Relaxed point defects in PmNiSi2 (Cmcm)

Each is one defect in a periodic cell, named by the atoms that it adds and removes. Nearby atoms may have rearranged, and its site needn't be the most stable one. Unless it was free, the lattice is the bulk crystal's, which may come from another functional.

One Pm vacancy (Ni18Pm17Si36), relaxed in r2SCAN:
71
Lattice="-6.1605 -8.1853 0 0 -16.3706 0 0 0 12.0799" pbc="T T T"
Si -4.196 -20.516 1.007
Si -2.053 -17.043 1.007
Pm -4.083 -14.608 1.007
Si -1.965 -12.33 1.007
Ni -4.088 -11.154 1.007
Ni 0 -11.079 1.007
Si -4.108 -8.858 1.007
Si 0 -8.819 1.007
Pm -2.078 -6.423 1.007
Si 0 -4.095 1.007
Ni -2.073 -2.968 1.007
Si 0 -12.341 2.932
Ni -4.101 -21.598 3.029
Pm -4.12 -18.131 3.01
Si -2.001 -15.693 2.987
Ni -2.059 -13.412 3.029
Si -4.106 -12.275 3.022
Pm -2.041 -9.946 3.01
Si -4.159 -7.508 2.987
Si 0 -7.509 3.02
Ni 0 -5.22 3.022
Si -2.055 -4.089 3.022
Pm 0 -1.752 3.015
Si -4.101 -20.46 5.037
Si -2.054 -17.03 5.009
Pm -4.105 -14.63 5.026
Pm 0 -14.61 5.011
Si -2.06 -12.274 5.037
Ni 0 -11.164 5.008
Ni -4.107 -11.142 5.033
Si 0 -8.859 5.029
Si -4.106 -8.844 5.009
Pm -2.056 -6.445 5.026
Si 0 -4.093 5.04
Ni -2.053 -2.957 5.033
Ni -4.11 -21.6 7.047
Pm -4.111 -18.123 7.047
Si -2.052 -15.709 7.047
Ni -2.05 -13.414 7.047
Si -4.11 -12.281 7.047
Si 0 -12.277 7.047
Pm -2.05 -9.937 7.047
Si -4.108 -7.524 7.047
Si 0 -7.527 7.047
Ni 0 -5.235 7.047
Si -2.051 -4.096 7.047
Pm 0 -1.737 7.047
Si -4.101 -20.46 9.056
Si -2.054 -17.03 9.084
Pm -4.105 -14.63 9.067
Pm 0 -14.61 9.083
Si -2.06 -12.274 9.056
Ni 0 -11.164 9.085
Ni -4.107 -11.142 9.06
Si 0 -8.859 9.064
Si -4.106 -8.844 9.084
Pm -2.056 -6.445 9.067
Si 0 -4.093 9.053
Ni -2.053 -2.957 9.06
Ni -4.101 -21.598 11.065
Pm -4.12 -18.131 11.083
Si -2.001 -15.693 11.106
Ni -2.059 -13.412 11.065
Si -4.106 -12.275 11.072
Pm -2.041 -9.946 11.083
Si -4.159 -7.508 11.106
Si 0 -7.509 11.074
Ni 0 -5.22 11.071
Si -2.055 -4.089 11.072
Pm 0 -1.752 11.078
Si 0 -12.341 11.161

One Ni vacancy (Ni17Pm18Si36), relaxed in r2SCAN:
71
Lattice="-6.1605 -8.1853 0 0 -16.3706 0 0 0 12.0799" pbc="T T T"
Si -4.043 -20.473 1.007
Si -2.04 -17.03 1.007
Pm 0 -14.654 1.007
Pm -4.121 -14.64 1.007
Si -2.118 -12.288 1.007
Ni -4.114 -11.134 1.007
Si -4.121 -8.845 1.007
Si 0 -8.832 1.007
Pm -2.039 -6.455 1.007
Si 0 -4.089 1.007
Ni -2.046 -2.949 1.007
Ni -4.135 -21.581 2.999
Pm -4.12 -18.127 3.005
Si -2.05 -15.698 3.017
Ni -2.026 -13.395 2.999
Si -4.108 -12.286 3.01
Pm -2.041 -9.942 3.005
Si -4.11 -7.513 3.017
Si 0 -7.509 3.018
Ni 0 -5.212 3.022
Si -2.053 -4.1 3.01
Pm 0 -1.75 3.024
Si 0 -12.287 3.061
Si -4.122 -20.472 5.038
Si -2.063 -17.042 5.026
Pm -4.103 -14.62 5.025
Pm 0 -14.649 5.05
Si -2.038 -12.287 5.038
Ni -4.099 -11.154 5.031
Ni 0 -11.126 5.031
Si -4.097 -8.857 5.026
Si 0 -8.831 5.037
Pm -2.058 -6.434 5.025
Si 0 -4.087 5.032
Ni -2.062 -2.969 5.031
Ni -4.115 -21.603 7.047
Pm -4.11 -18.112 7.047
Si -2.064 -15.716 7.047
Ni -2.046 -13.418 7.047
Si -4.096 -12.278 7.047
Si 0 -12.273 7.047
Pm -2.051 -9.927 7.047
Si -4.097 -7.531 7.047
Si 0 -7.505 7.047
Ni 0 -5.209 7.047
Si -2.065 -4.093 7.047
Pm 0 -1.746 7.047
Pm 0 -14.649 9.043
Si -4.122 -20.472 9.055
Si -2.063 -17.042 9.068
Pm -4.103 -14.62 9.069
Si -2.038 -12.287 9.055
Ni -4.099 -11.154 9.063
Ni 0 -11.126 9.063
Si -4.097 -8.857 9.068
Si 0 -8.831 9.056
Pm -2.058 -6.434 9.069
Si 0 -4.087 9.062
Ni -2.062 -2.969 9.063
Si 0 -12.287 11.032
Ni -4.135 -21.581 11.094
Pm -4.12 -18.127 11.088
Si -2.05 -15.698 11.076
Ni -2.026 -13.395 11.094
Si -4.108 -12.286 11.084
Pm -2.041 -9.942 11.088
Si -4.11 -7.513 11.076
Si 0 -7.509 11.075
Ni 0 -5.212 11.071
Si -2.053 -4.1 11.084
Pm 0 -1.75 11.07

One Si vacancy (Ni18Pm18Si35), relaxed in r2SCAN:
71
Lattice="-6.1605 -8.1853 0 0 -16.3706 0 0 0 12.0799" pbc="T T T"
Si -4.057 -20.47 1.007
Si -2.091 -17.036 1.007
Pm 0 -14.657 1.007
Pm -4.136 -14.632 1.007
Si -2.104 -12.285 1.007
Ni 0 -11.362 1.007
Ni -4.114 -11.136 1.007
Si -4.07 -8.851 1.007
Pm -2.025 -6.446 1.007
Si 0 -4.083 1.007
Ni -2.047 -2.951 1.007
Ni -4.106 -21.609 3.021
Pm -4.147 -18.123 3.02
Si -2.05 -15.708 3.016
Ni -2.054 -13.423 3.021
Si -4.092 -12.278 3.013
Pm -2.014 -9.937 3.02
Si -4.111 -7.523 3.016
Ni 0 -5.208 3.022
Si -2.068 -4.093 3.013
Pm 0 -1.751 3.02
Si 0 -12.289 3.077
Si 0 -7.539 3.066
Si -4.123 -20.459 5.028
Si -2.069 -17.041 5.024
Pm -4.112 -14.614 5.031
Pm 0 -14.641 5.042
Si -2.038 -12.273 5.028
Ni -4.097 -11.146 5.027
Si -4.092 -8.855 5.024
Pm -2.048 -6.429 5.031
Si 0 -4.075 5.04
Ni -2.063 -2.961 5.027
Ni 0 -11.119 5.057
Si 0 -8.815 5.059
Ni -4.11 -21.595 7.047
Pm -4.101 -18.113 7.047
Si -2.054 -15.711 7.047
Ni -2.051 -13.41 7.047
Si -4.105 -12.269 7.047
Si 0 -12.277 7.047
Pm -2.06 -9.928 7.047
Si -4.107 -7.525 7.047
Si 0 -7.496 7.047
Ni 0 -5.209 7.047
Si -2.056 -4.083 7.047
Pm 0 -1.736 7.047
Ni 0 -11.119 9.036
Si 0 -8.815 9.034
Si -4.123 -20.459 9.065
Si -2.069 -17.041 9.07
Pm -4.112 -14.614 9.063
Pm 0 -14.641 9.051
Si -2.038 -12.273 9.065
Ni -4.097 -11.146 9.067
Si -4.092 -8.855 9.07
Pm -2.048 -6.429 9.063
Si 0 -4.075 9.053
Ni -2.063 -2.961 9.067
Si 0 -12.289 11.017
Si 0 -7.539 11.028
Ni -4.106 -21.609 11.072
Pm -4.147 -18.123 11.073
Si -2.05 -15.708 11.077
Ni -2.054 -13.423 11.072
Si -4.092 -12.278 11.08
Pm -2.014 -9.937 11.073
Si -4.111 -7.523 11.077
Ni 0 -5.208 11.071
Si -2.068 -4.093 11.08
Pm 0 -1.751 11.073
